Relaxed structures: Pnma Sn2S3(101) on P21/m HfSe3(001)

1 cell of Sn2S3(101) on 3 of HfSe3(001), with [010] along [010]; the film is strained by −0.9% and −3.5% in the plane and +1.7% along its normal. The learned potential PET-MAD placed the film on the substrate, for up to three pairs of terminations. DFT then relaxed up to 6 Å on each side of the interface, with the rest of the substrate held and the rest of the film rigid, and the same atoms of each slab alone.

The interface (18 Hf, 36 S, 54 Se and 24 Sn atoms), relaxed in r2SCAN+rVV10:
132
Lattice="3.723 0 0 0 16.1297 0 0 0 67.2" pbc="T T F"
Se 0.932 5.163 7.334
Se 0.932 10.54 7.334
Se 0.932 15.916 7.334
Se 0.925 2.143 7.356
Se 0.925 7.519 7.356
Se 0.925 12.896 7.356
Hf 2.79 0.96 8.956
Hf 2.79 6.336 8.956
Hf 2.79 11.713 8.956
Se 2.792 3.65 9.946
Se 2.792 9.026 9.946
Se 2.792 14.403 9.946
Se 0.93 0.956 10.926
Se 0.93 6.333 10.926
Se 0.93 11.709 10.926
Hf 0.931 3.645 11.913
Hf 0.931 9.022 11.913
Hf 0.931 14.398 11.913
Se 2.792 2.452 13.51
Se 2.792 4.816 13.543
Se 2.792 7.828 13.51
Se 2.792 10.193 13.543
Se 2.792 13.205 13.51
Se 2.792 15.569 13.543
Se 0.931 1.014 16.753
Se 0.931 3.378 16.785
Se 0.931 6.39 16.753
Se 0.931 8.754 16.785
Se 0.931 11.767 16.753
Se 0.931 14.131 16.785
Hf 2.792 2.184 18.383
Hf 2.792 7.561 18.383
Hf 2.792 12.937 18.383
Se 2.792 4.875 19.362
Se 2.792 10.252 19.362
Se 2.792 15.629 19.362
Se 0.931 2.185 20.349
Se 0.931 7.561 20.349
Se 0.931 12.938 20.349
Hf 0.931 4.876 21.328
Hf 0.931 10.253 21.328
Hf 0.931 15.629 21.328
Se 2.792 3.683 22.926
Se 2.792 9.059 22.926
Se 2.792 14.436 22.926
Se 2.792 0.67 22.958
Se 2.792 6.047 22.958
Se 2.792 11.423 22.958
Se 0.931 2.244 26.168
Se 0.931 4.609 26.2
Se 0.931 7.621 26.168
Se 0.931 9.985 26.2
Se 0.931 12.998 26.168
Se 0.931 15.362 26.2
Hf 2.792 3.415 27.798
Hf 2.792 8.792 27.798
Hf 2.792 14.168 27.798
Se 2.791 0.736 28.768
Se 2.792 6.103 28.791
Se 2.791 11.477 28.772
Se 0.931 3.419 29.772
Se 0.93 8.782 29.771
Se 0.93 14.167 29.761
Hf 0.929 0.756 30.725
Hf 0.928 11.453 30.735
Hf 0.931 6.101 30.765
Se 2.785 12.638 32.334
Se 2.789 15.661 32.275
Se 2.791 1.887 32.41
Se 2.793 4.907 32.372
Se 2.792 7.262 32.401
Se 2.792 10.281 32.367
Sn 0.895 14.378 35.046
S 2.755 15.958 35.936
S 0.874 5.554 36.998
Sn 0.876 2.898 37.193
S 0.89 13.179 37.356
Sn 2.749 14.752 38.182
Sn 2.735 5.709 38.756
S 2.735 8.219 38.77
S 0.885 0.198 39.045
S 2.737 3.179 38.982
S 0.873 10.832 40.35
S 2.744 13.674 40.478
S 0.874 5.783 40.599
Sn 0.873 8.356 40.589
Sn 0.883 15.216 41.404
Sn 2.734 11.195 42.157
S 2.745 0.561 42.286
Sn 0.89 3.288 42.425
S 2.735 8.498 42.361
S 0.88 13.909 43.544
S 2.754 4.716 43.608
Sn 2.741 15.339 44.725
S 0.876 10.15 44.779
S 0.885 1.931 44.861
Sn 0.873 7.441 45.008
Sn 2.747 3.407 45.759
Sn 2.738 10.28 46.522
S 2.736 12.816 46.471
S 0.885 4.91 46.761
S 2.736 7.822 46.837
S 0.872 15.456 48.01
S 2.745 2.221 48.069
Sn 0.875 12.994 48.301
S 0.876 10.453 48.352
Sn 0.883 3.716 49.075
Sn 2.734 15.829 49.843
S 2.745 5.196 49.972
S 2.735 13.132 50.048
Sn 0.89 7.922 50.111
S 0.88 2.413 51.23
S 2.754 9.35 51.294
Sn 2.741 3.844 52.412
S 0.885 6.566 52.548
S 0.876 14.785 52.465
Sn 0.873 12.075 52.695
Sn 2.748 8.043 53.437
S 2.74 1.374 54.182
Sn 2.74 14.934 54.234
S 0.886 9.588 54.373
S 2.736 12.455 54.479
S 0.881 4.008 55.75
S 2.749 6.989 55.823
Sn 0.882 1.468 56.022
S 0.876 15.079 56.039
Sn 0.891 8.562 56.685
Sn 2.744 4.301 57.533
S 2.753 10.121 57.577
S 2.742 1.648 57.76
S 0.886 7.368 58.975
Sn 2.747 8.917 59.88

The strained slab of Pnma Sn2S3(101) alone (36 S and 24 Sn atoms), relaxed in r2SCAN+rVV10:
60
Lattice="3.723 0 0 0 16.1297 0 0 0 38.4" pbc="T T F"
Sn 0.876 14.331 6.755
S 2.737 15.899 7.636
S 0.871 5.501 8.867
Sn 0.873 2.845 9.107
S 0.877 13.161 9.069
Sn 2.738 14.73 9.927
Sn 2.732 5.685 10.611
S 2.73 8.198 10.566
S 0.876 0.174 10.789
S 2.734 3.152 10.885
S 0.866 10.837 12.128
S 2.735 13.676 12.234
S 0.871 5.79 12.444
Sn 0.867 8.365 12.377
Sn 0.875 15.214 13.187
Sn 2.726 11.198 13.939
S 2.737 0.564 14.068
S 2.727 8.501 14.144
Sn 0.883 3.29 14.207
S 0.872 13.912 15.326
S 2.746 4.719 15.39
Sn 2.734 15.342 16.508
S 0.877 1.934 16.643
S 0.868 10.153 16.561
Sn 0.866 7.444 16.791
Sn 2.739 3.41 17.542
Sn 2.73 10.283 18.304
S 2.728 12.819 18.254
S 0.877 4.913 18.544
S 2.729 7.825 18.619
S 0.864 15.459 19.792
S 2.737 2.224 19.851
S 0.868 10.456 20.134
Sn 0.868 12.996 20.084
Sn 0.875 3.719 20.858
Sn 2.726 15.832 21.626
S 2.737 5.199 21.755
S 2.727 13.135 21.83
Sn 0.883 7.925 21.893
S 0.872 2.416 23.012
S 2.746 9.353 23.077
Sn 2.734 3.847 24.194
S 0.868 14.788 24.247
S 0.877 6.569 24.33
Sn 0.866 12.078 24.477
Sn 2.74 8.046 25.219
S 2.732 1.377 25.965
Sn 2.732 14.937 26.016
S 0.878 9.591 26.155
S 2.728 12.458 26.261
S 0.873 4.011 27.533
S 2.741 6.992 27.605
Sn 0.874 1.471 27.805
S 0.869 15.081 27.822
Sn 0.883 8.565 28.468
Sn 2.736 4.304 29.315
S 2.745 10.124 29.359
S 2.735 1.651 29.542
S 0.878 7.37 30.757
Sn 2.74 8.92 31.663
